Relaxed surfaces of BaTiTeO6 (Pmc21)

Miller indices refer to the conventional cell with roughly a = 3.8 Å, b = 6.1 Å, c = 10.2 Å. A slab's termination, or an adsorbate's site, needn't be the most stable one. Unless it was free, the lattice is the bulk crystal's, which may come from another functional.

A (111) slab (8 Ba, 48 O, 8 Te and 8 Ti atoms), relaxed in r2SCAN+rVV10 with the first 31 atoms held:
72
Lattice="7.2382 0 0 2.0306 10.4213 0 0 0 27.7572" pbc="T T F"
O 7.16 2.256 11.699
Ti 5.142 6.189 11.664
O 6.247 4.643 11.882
O 4.441 8.174 11.855
Ti 1.212 0.841 12.082
Ba 4.484 2.383 12.36
Ba 1.87 7.595 12.354
Te 7.808 3.809 12.634
O 6.432 7.101 12.811
O 2.996 0.189 13.04
Te 5.784 8.906 12.979
O 1.913 2.553 13.105
O 3.955 5.563 13.057
O 1.327 5.217 13.595
O 0.368 0.148 13.678
O 6.664 3.374 14.119
O 7.345 9.132 14.079
O 4.897 8.422 14.615
O 5.129 1.241 14.788
Ti 3.111 5.174 14.753
O 2.41 7.159 14.945
O 4.216 3.628 14.972
Ti 8.45 10.247 15.171
Ba 2.454 1.368 15.45
Ba 7.077 6.581 15.443
Te 5.777 2.794 15.724
O 4.401 6.086 15.901
O 1.925 4.548 16.147
Te 3.754 7.891 16.068
O 2.996 9.595 16.13
O 7.12 1.538 16.194
O 2.961 0.638 7.987
O 3.955 5.52 7.965
O 9.121 10.401 8.482
O 2.131 3.269 8.554
O 1.24 5.723 8.633
O 6.705 8.909 8.659
Ti 7.37 7.131 8.986
Ba 4.018 8.871 9.053
Ti 3.216 1.774 9.186
Ba 6.787 3.402 9.215
Te 2.925 4.865 9.305
Te 7.934 9.94 9.789
O 5.06 1.206 9.854
O 8.66 8.064 9.885
O 4.165 3.577 10
O 6.103 6.497 9.996
O 3.473 6.229 10.541
O 2.357 1.077 10.651
O 1.446 4.364 10.988
O 2.116 10.15 11.116
O 6.876 9.426 11.439
O 6.418 4.231 16.678
O 7.611 9.298 16.798
O 5.245 8.238 17.166
O 4.754 2.045 17.294
O 3.001 7.312 17.816
Ti 1.138 4.248 17.92
O 7.54 6.187 17.985
O 2.249 2.628 18.055
O 8.136 8.988 18.129
O 2.697 0.188 18.529
Ti 6.173 9.157 18.547
Ba 5.045 5.356 18.72
Ba 7.369 0.968 18.762
Te 3.738 1.772 18.867
O 7.19 3.518 18.977
Te 1.599 7.014 19.04
O 2.292 5.241 19.208
O 4.924 0.429 19.482
O 6.058 7.969 19.735
O 4.152 3.07 20.044
